Relaxed structures: amorphous Zr65Hf21Nb14 oxide

A learned potential made each cell by melting and quenching, and DFT then relaxed it at 0 K.

A cell of the glass, with its volume free (Hf7Nb4O66Zr21), relaxed in r2SCAN+rVV10:
98
Lattice="10.6974 0 0 0 10.6974 0 0 0 10.6974" pbc="T T T"
Zr 10.07 0.053 0.044
O 4.852 3.823 0.202
O 3.66 6.435 0.297
Zr 10.6 6.903 0.275
O 6.691 0.853 0.506
O 1.428 0.444 0.673
O 4.271 9.559 0.803
Zr 7.625 5.289 0.909
Zr 5.486 7.786 0.952
O 8.196 3.29 1.213
O 3.837 1.399 1.357
O 10.508 2.219 1.387
O 9.6 5.472 1.645
O 2.586 3.805 1.824
O 1.248 6.796 1.86
O 6.669 9.227 1.867
O 9.207 10.616 1.868
Hf 5.431 0.085 1.999
Zr 4.796 3.175 2.204
Zr 2.961 5.81 2.193
O 7.149 6.899 2.218
Zr 1.677 1.98 2.29
Zr 8.253 1.696 2.358
O 6.336 4.577 2.364
O 9.911 8.086 2.377
O 4.498 7.059 2.65
O 6.218 1.855 2.817
Hf 10.493 6.218 3.317
Zr 8.044 8.63 3.3
O 1.52 0.385 3.545
Zr 0.511 9.3 3.522
O 4.239 4.621 3.592
O 3.42 2.112 3.822
Zr 5.93 6.007 3.829
O 4.804 10.164 3.799
O 9.142 2.096 4.106
O 0.932 2.983 4.084
O 1.923 5.674 4.087
O 2.437 8.914 4.219
O 7.405 10.508 4.215
O 8.769 6.967 4.435
O 6.462 7.996 4.589
O 9.94 4.898 4.739
O 0.425 7.59 4.747
O 9.714 9.765 4.658
Hf 3.233 0.102 4.822
Zr 2.78 3.763 4.887
O 4.239 6.502 5.434
Nb 10.247 3.25 5.545
O 6.595 5.092 5.538
Hf 2.392 7.37 5.522
Zr 8.721 0.628 5.622
Hf 6.009 9.734 5.615
O 5.072 0.887 5.893
O 10.614 1.257 6.31
Zr 9.662 6.585 6.261
O 4.071 9.273 6.332
O 8.524 2.67 6.407
O 4.001 3.545 6.41
O 2.6 1.129 6.478
O 1.269 3.47 6.564
O 1.102 6.203 6.699
Zr 5.686 6.37 6.845
O 1.626 8.801 6.835
O 7.455 10.605 6.967
O 9.768 4.674 7.217
O 6.274 8.353 7.251
Zr 4.554 1.954 7.456
O 7.861 6.352 7.468
Nb 1.21 1.541 7.744
Zr 7.682 4.093 7.717
O 9.778 8.152 7.699
O 6.503 2.339 8.21
O 5.754 4.839 8.227
Zr 1.086 4.915 8.296
O 4.234 6.915 8.302
Hf 4.522 8.907 8.347
Nb 0.878 8.712 8.478
O 0.502 0.045 8.683
O 5.024 0.207 8.859
O 2.882 1.679 8.892
O 0.44 2.875 8.877
O 2.935 4.518 8.882
Zr 7.866 8.041 8.856
O 1.156 6.983 9.192
O 2.718 9.326 9.229
Hf 7.097 0.661 9.298
O 8.485 9.844 9.547
O 8.221 4.337 9.624
Nb 4.467 5.212 9.717
O 6.07 8.628 9.742
O 8.98 1.568 9.792
O 0.214 5.008 10.164
Zr 3.172 0.282 10.403
O 8.652 7.001 10.376
O 0.104 8.88 10.448
Zr 9.801 3.329 10.527
O 6.142 6.18 10.517

A cell of the glass, with its volume free (Hf7Nb4O66Zr21), relaxed in r2SCAN+rVV10:
98
Lattice="10.6706 0 0 0 10.6706 0 0 0 10.6706" pbc="T T T"
O 2.698 8.671 0.026
Zr 4.473 0.305 0.126
Zr 2.883 6.537 0.074
O 0.642 10.058 0.148
O 6.447 0.895 0.414
Nb 9.529 9.586 0.486
Zr 9.279 4.363 0.657
O 3.788 2.544 0.936
O 2.533 4.661 0.987
Zr 6.261 7.45 1.082
O 4.843 5.85 1.184
O 8.167 8.235 1.325
O 5.232 9.171 1.261
O 10.472 5.705 1.563
O 7.826 5.655 1.653
Hf 1.798 9.118 1.84
O 3.335 0.02 1.873
O 8.878 0.035 1.916
O 10.535 8.526 1.948
O 6.193 3.357 1.976
O 2.136 7.084 1.968
Nb 4.447 4.091 2.079
Zr 7.388 1.419 2.182
O 8.669 3.209 2.192
Zr 9.225 7.047 2.603
O 0.807 0.172 2.828
Zr 2.236 1.584 2.786
O 1.247 3.28 2.765
Zr 1.411 5.302 2.86
O 5.956 0.524 3.131
O 4.038 2.64 3.349
Zr 4.734 9.658 3.31
Hf 7.464 4.459 3.43
O 3.317 5.078 3.636
O 5.415 7.745 3.561
O 2.75 9.051 3.686
O 8.416 1.273 4.007
O 5.582 4.734 4.012
O 8.042 6.243 4.084
Zr 9.842 10.402 4.1
O 10.61 5.515 4.239
O 9.104 8.512 4.156
O 2.511 1.432 4.761
Hf 4.643 6.468 4.927
Zr 3.46 3.378 5.111
O 8.291 3.672 5.173
O 2.524 6.941 5.356
O 4.444 9.946 5.415
O 0.798 10.15 5.43
O 10.247 2.058 5.687
Hf 2.531 8.989 5.722
O 6.351 1.2 5.812
O 1.621 3.536 5.827
Zr 8.206 7.458 5.784
Nb 8.055 1.779 5.861
Hf 10.413 4.29 5.859
O 8.743 10.483 5.927
O 6.323 6.519 6.093
Hf 1.293 1.318 6.373
O 4.054 4.962 6.462
O 4.178 2.299 6.687
O 4.202 7.791 6.715
O 8.944 5.824 6.876
O 9.76 8.236 6.939
Zr 4.849 0.332 7.106
O 0.737 5.645 7.105
O 2.718 10.646 7.178
O 7.292 8.454 7.32
Zr 2.615 6.351 7.483
O 6.867 3.04 7.596
O 1.678 8.253 7.71
O 8.659 1.375 7.771
O 9.783 3.551 7.767
Zr 8.76 9.859 7.892
Zr 4.888 3.725 8.011
Zr 5.717 7.325 8.043
O 0.212 0.244 8.148
Zr 8.03 4.63 8.247
O 6.647 10.633 8.175
O 1.326 2.407 8.288
Hf 10.347 6.894 8.368
O 6.135 5.314 8.537
Nb 10.226 2.026 8.888
O 3.223 4.316 8.999
O 3.942 6.833 9.032
O 4.238 9.991 9.02
Zr 2.046 9.861 9.073
O 5.029 1.986 9.179
Zr 7.069 1.574 9.258
O 1.328 6.397 9.501
O 9.482 8.534 9.487
O 9.156 5.681 9.6
O 8.932 0.428 9.922
O 8.305 3.172 9.867
O 6.448 7.674 9.894
O 2.555 0.974 10.103
Zr 2.294 3.028 10.196
O 0.183 2.977 10.534

A cell of the glass, with its volume free (Hf6Nb6O69Zr21), relaxed in r2SCAN+rVV10:
102
Lattice="10.7904 0 0 0 10.7904 0 0 0 10.7904" pbc="T T T"
O 1.661 0.27 0.163
O 6.203 7.08 0.42
O 2.229 7.983 0.424
Zr 9.741 3.549 0.619
O 4.551 9.273 0.585
O 8.255 8.587 0.71
O 9.588 1.414 0.845
Zr 7.073 5.416 0.816
O 10.549 7.484 0.798
O 5.223 4.382 0.874
Zr 0.911 9.306 1.185
O 7.627 3.234 1.269
O 6.75 10.464 1.361
Hf 2.473 1.43 1.715
Zr 6.287 1.622 1.695
O 0.54 2.761 1.838
O 0.988 5.408 1.777
O 4.376 0.857 1.902
O 9.098 4.989 2.097
O 2.398 10.182 2.393
O 3.119 3.25 2.544
O 10.129 10.163 2.494
Zr 8.101 9.461 2.562
O 6.635 5.438 2.802
Zr 10.442 6.725 2.754
Nb 4.559 9.755 2.841
Hf 10.176 1.351 2.953
Zr 4.66 4.582 3.066
O 3.752 8.094 3.125
O 0.954 8.243 3.132
O 8.104 1.538 3.156
O 5.88 2.991 3.202
Zr 1.367 4.055 3.333
O 8.633 7.591 3.314
O 6.24 8.611 3.264
Hf 7.847 3.713 3.355
O 1.362 1.232 3.555
O 2.867 5.456 3.741
O 5.95 0.335 3.758
O 9.949 3.159 4.105
O 0.2 5.577 4.312
Zr 1.46 9.957 4.419
O 5.131 6.178 4.485
Zr 6.962 7.014 4.481
O 8.225 10.109 4.531
O 3.697 10.24 4.53
O 8.021 5.229 4.808
Zr 3.396 7.096 4.828
O 10.523 0.366 5.195
Nb 7.11 0.828 5.155
O 7.381 2.752 5.333
O 1.756 3.38 5.382
O 10.709 8.654 5.446
O 4.634 3.767 5.514
Zr 9.754 4.602 5.656
O 2.318 8.521 5.942
O 7.765 8.166 6.131
O 4.91 8.393 6.225
Nb 9.192 9.495 6.199
O 2.197 0.432 6.263
O 5.753 0.412 6.41
Zr 0.696 1.789 6.37
O 2.715 5.832 6.507
Nb 3.151 4.041 6.646
O 6.235 6.125 6.746
Zr 3.91 10.218 6.689
O 8.376 0.321 6.793
Zr 6.43 4.023 6.776
O 10.707 5.806 6.931
O 10.285 3.239 7.063
O 8.25 4.712 7.32
Zr 0.841 7.539 7.252
Nb 6.09 7.724 7.633
O 2.227 2.826 7.854
O 10.012 8.81 7.874
O 6.788 2.415 7.955
O 4.681 4.109 8.086
O 4.166 1.122 8.272
O 0.348 0.982 8.355
O 2.714 9.892 8.534
Hf 9.769 4.649 8.631
O 5.428 9.658 8.675
Nb 6.035 0.959 8.753
O 2.075 7.304 8.765
O 4.879 7.183 8.915
O 7.535 8.025 8.935
Hf 2.248 1.045 9.108
O 10.538 6.578 9.169
O 9.223 2.8 9.522
O 7.607 0.038 9.563
Zr 9.507 0.809 9.696
Zr 3.491 8.467 9.718
Zr 9.403 8.086 9.855
Hf 4.183 3.766 10.064
O 0.38 4.296 10.141
O 8.545 5.214 10.228
O 3.034 5.267 10.292
O 10.357 9.786 10.334
O 5.676 1.856 10.394
O 2.913 2.355 10.592
Zr 1.296 6.124 10.602
Zr 6.428 8.982 10.615

A cell of the glass, with its volume free (Hf7Nb4O66Zr21), relaxed in r2SCAN+rVV10:
98
Lattice="10.7322 0 0 0 10.7322 0 0 0 10.7322" pbc="T T T"
O 9.539 8.171 0.116
O 0.848 6.242 0.303
Zr 9.364 1.195 0.535
O 2.992 1.49 0.649
O 1.233 3.639 0.581
O 5.608 10.073 0.564
Zr 4.164 8.497 0.667
O 5.479 2.118 0.837
Hf 7.548 8.774 0.825
O 0.53 0.454 0.956
O 9.404 5.251 1.074
O 7.607 3.152 1.372
O 8.383 10.508 1.4
Zr 2.304 5.307 1.528
O 3.758 3.904 1.599
O 3.285 7.052 1.697
O 5.906 7.786 1.665
O 0.762 8.643 1.787
Zr 10.156 7.038 1.914
Zr 1.368 1.959 2.028
O 3.379 9.743 2.009
Hf 4.541 0.762 2.071
O 10.076 2.525 2.053
Hf 5.712 3.915 2.086
O 8.338 7.796 2.483
Zr 8.856 4.041 2.763
O 7.065 5.173 2.89
O 1.162 6.415 2.898
O 3.003 1.514 3.235
O 1.706 3.945 3.338
Zr 2.264 8.332 3.265
O 5.33 2.461 3.437
O 5.852 10.669 3.432
Zr 6.607 7.097 3.468
O 9.788 5.601 3.659
O 4.379 4.933 3.887
O 4.597 7.726 3.956
O 0.626 1.257 4.054
O 8.243 2.726 4.225
Zr 3.39 3.271 4.356
O 3.211 9.772 4.526
Zr 6.682 1.372 4.728
O 0.719 9.08 4.717
Hf 0.809 5.461 4.77
O 6.855 8.622 4.793
O 2.31 6.969 4.863
Nb 5.158 9.338 5.001
Zr 9.847 1.836 5.28
O 6.121 6.037 5.32
Hf 1.806 0.205 5.355
O 8.308 0.505 5.465
Zr 4.023 6.369 5.647
O 5.194 0.373 5.797
O 10.694 3.77 5.754
O 3.013 1.781 5.936
O 2.66 4.634 5.896
O 5.858 2.984 6.139
O 8.407 4.877 6.105
O 0.011 6.776 6.194
O 10.716 0.272 6.459
Nb 6.659 4.794 6.613
O 4.636 8.323 6.551
Nb 0.154 8.609 6.567
O 1.939 9.54 6.966
O 9.041 8.958 7.06
Hf 4.594 1.661 7.308
O 9.217 2.207 7.323
O 4.878 5.274 7.546
O 6.825 0.561 7.593
Zr 9.608 4.13 7.563
O 2.777 6.804 7.567
Zr 8.792 0.224 7.795
O 7.163 6.65 7.799
Zr 2.651 4.819 8.092
Zr 3.278 8.668 8.182
O 3.257 2.874 8.367
O 7.378 4.187 8.401
O 4.297 10.626 8.368
O 0.752 4.292 8.54
O 0.19 8.326 8.578
Zr 8.738 7.626 8.803
O 9.57 5.753 8.996
O 5.495 2.202 9.129
Zr 5.9 6.161 9.314
Zr 6.1 0.057 9.405
O 7.604 9.388 9.386
O 10.051 0.063 9.525
O 4.795 7.845 9.495
O 7.774 1.213 9.882
O 9.342 3.234 10.012
O 3.22 5.009 10.021
Hf 7.164 3.106 10.093
O 2.502 9.009 10.085
O 7.372 7.018 10.33
Zr 3.883 2.974 10.383
Nb 10.596 4.707 10.363
Zr 0.514 9.372 10.512
O 5.771 4.552 10.695

A cell of the glass, with its volume free (Hf7Nb4O66Zr21), relaxed in r2SCAN+rVV10:
98
Lattice="10.4787 0 0 0 10.4787 0 0 0 10.4787" pbc="T T T"
O 6.894 4.411 0.147
O 1.179 9.882 0.182
Hf 8.293 5.922 0.3
O 9.148 2.728 0.379
Zr 5.226 7.11 0.79
Hf 4.983 1.656 0.893
Zr 3.142 4.527 1.027
O 9.988 5.18 0.982
Zr 1.075 7.755 1.135
O 3.351 8.213 1.068
O 3.31 0.341 1.161
Hf 1.54 1.262 1.415
O 1.324 3.345 1.402
O 7.975 9.524 1.546
Zr 8.677 1.319 1.721
O 7.228 6.667 1.812
O 1.748 6.014 1.877
O 4.061 2.984 2.208
O 4.33 5.798 2.151
O 5.349 0.242 2.411
O 6.844 2.057 2.438
O 9.965 7.61 2.506
O 10.431 0.928 2.556
O 5.403 8.138 2.64
O 9.233 3.193 2.719
O 1.661 8.906 2.752
Zr 0.209 4.885 2.897
Zr 3.728 9.354 2.869
Zr 7.803 8.048 3.178
O 2.368 1.239 3.385
O 6.238 4.64 3.39
Nb 7.669 3.616 3.759
O 1.741 3.962 3.993
O 8.802 5.244 3.969
Hf 4.887 6.262 3.98
Nb 6.214 0.75 4.065
Zr 3.42 2.858 4.215
Hf 0.582 8.114 4.344
O 3.529 7.803 4.44
O 7.27 9.698 4.434
O 9.965 9.919 4.485
O 7.945 1.699 4.573
O 0.787 6.111 4.584
O 6.604 6.993 4.654
O 4.583 10.242 4.696
Zr 0.806 1.002 4.772
O 8.99 7.712 4.842
O 5.405 2.333 4.912
O 4.213 4.702 5.124
O 1.931 9.801 5.252
O 10.228 2.962 5.43
O 7.527 3.949 5.746
O 2.368 2.334 5.912
Zr 8.06 6.045 5.857
Hf 1.043 4.5 6.022
Zr 3.619 9.073 6.068
Zr 8.913 9.423 6.196
Zr 8.679 2.261 6.546
O 0.298 8.278 6.464
O 10.243 0.656 6.656
Zr 5.406 3.895 6.657
O 9.798 5.531 6.794
O 7.654 0.469 6.891
O 4.136 7.3 7.049
O 6.32 5.721 7.185
O 8.009 7.742 7.17
O 5.303 9.57 7.19
O 1.685 6.067 7.254
O 4.653 1.979 7.405
O 3.806 4.364 7.802
O 6.952 2.816 7.854
O 1.155 3.502 7.884
Zr 0.091 7.142 8.001
Zr 6.056 7.737 7.964
O 2.296 0.158 8.199
Zr 6.053 0.751 8.208
Zr 2.881 2.482 8.283
O 9.648 9.247 8.45
O 9.402 2.238 8.481
Hf 3.2 6.244 8.604
Zr 0.234 0.501 8.704
O 6.997 9.532 9.107
O 9.009 4.761 9.155
O 1.772 7.69 9.306
O 4.517 7.988 9.403
Nb 7.795 3.188 9.573
O 4.688 0.347 9.689
O 1.89 5.039 9.843
O 6.945 7.207 9.838
O 1.293 1.902 9.864
Zr 0.322 3.796 9.907
Zr 3.107 9.547 9.855
O 6.765 1.643 10.217
O 3.782 2.849 10.172
O 4.347 5.599 10.189
O 9.613 7.515 10.216
Nb 8.444 9.131 10.153
O 9.296 0.328 10.373

A cell of the glass, with its volume free (Hf7Nb4O66Zr21), relaxed in r2SCAN+rVV10:
98
Lattice="10.6991 0 0 0 10.6991 0 0 0 10.6991" pbc="T T T"
O 9.025 0.79 0.131
O 7.097 5.331 0.123
O 4.336 9.828 0.155
O 1.153 1.664 0.337
O 9.28 8.557 0.45
O 6.269 7.682 0.488
O 8.808 3.142 1.081
O 5.702 3.496 1.133
Zr 9.891 4.869 1.188
O 6.76 10.396 1.243
Zr 7.169 1.886 1.292
Hf 5.495 5.825 1.43
Nb 5.33 9.055 1.512
Zr 10.365 1.736 1.744
Hf 2.547 2.987 1.656
O 0.798 6.615 1.666
O 0.749 3.756 1.848
O 10.683 10.357 1.935
O 4.281 7.484 2.131
Zr 8.611 9.577 2.073
O 3.459 4.872 2.337
O 8.519 0.874 2.645
O 9.207 5.498 2.919
O 7.009 8.465 2.93
O 1.513 1.531 2.958
Hf 2.319 6.631 2.979
O 4.672 10.333 2.984
O 6.493 2.178 3.315
O 1.977 8.597 3.274
O 6.082 5.62 3.375
O 3.841 2.548 3.454
O 9.615 2.97 3.524
Nb 0.63 9.799 3.634
O 9.79 8.752 3.673
Nb 5.174 0.999 4.086
O 0.825 5.852 4.165
Zr 4.633 4.472 4.321
Nb 9.926 4.635 4.466
Zr 8.294 1.768 4.648
Zr 6.937 7.381 4.609
O 9.925 0.563 4.668
O 3.343 6.007 4.695
Zr 2.115 1.973 4.889
O 0.915 3.594 4.958
O 6.684 0.334 5.077
O 1.514 10.611 5.177
O 8.43 6.143 5.317
O 3.961 1.049 5.549
O 8.55 3.617 5.607
O 5.846 3.281 5.722
O 3.296 3.631 5.844
O 5.749 5.966 5.838
O 5.704 8.533 5.791
O 8.235 8.62 5.876
Zr 1.834 5.304 6.016
O 1.114 7.405 6.173
O 10.47 5.262 6.467
Zr 10.634 0.443 6.587
O 8.58 1.179 6.748
Zr 7.237 4.788 6.658
Zr 9.701 7.371 6.726
O 1.38 1.787 6.9
Zr 7.106 9.959 6.924
Zr 4.543 2.418 7.106
Zr 4.945 7.351 7.268
O 10.666 9.291 7.281
O 3.127 6.341 7.511
O 5.669 0.722 7.608
O 3.574 9.056 7.705
O 8.554 5.827 7.916
Zr 1.759 8.192 7.948
O 1.552 4.16 8.035
O 7.253 3.472 8.219
O 4.436 3.873 8.419
O 6.126 6.075 8.389
O 6.018 8.771 8.414
O 0.256 6.888 8.454
O 8.752 8.227 8.52
O 3.293 1.236 8.642
Hf 10.324 4.949 8.572
O 10.487 0.86 8.659
O 7.921 10.567 8.706
Hf 8.401 1.838 8.856
Zr 4.521 10.337 8.894
Zr 1.453 2.203 9.07
O 9.936 3.148 9.235
Zr 2.824 5.225 9.408
Zr 9.659 9.859 9.55
Zr 7.539 7.008 9.594
O 0.876 9.149 9.694
Hf 5.93 3.975 9.825
O 2.423 7.21 9.826
O 6.651 1.98 10.025
O 0.869 5.174 10.263
O 9.393 6.124 10.33
O 2.823 3.352 10.417
O 4.501 5.451 10.469
Hf 0.49 7.314 10.558
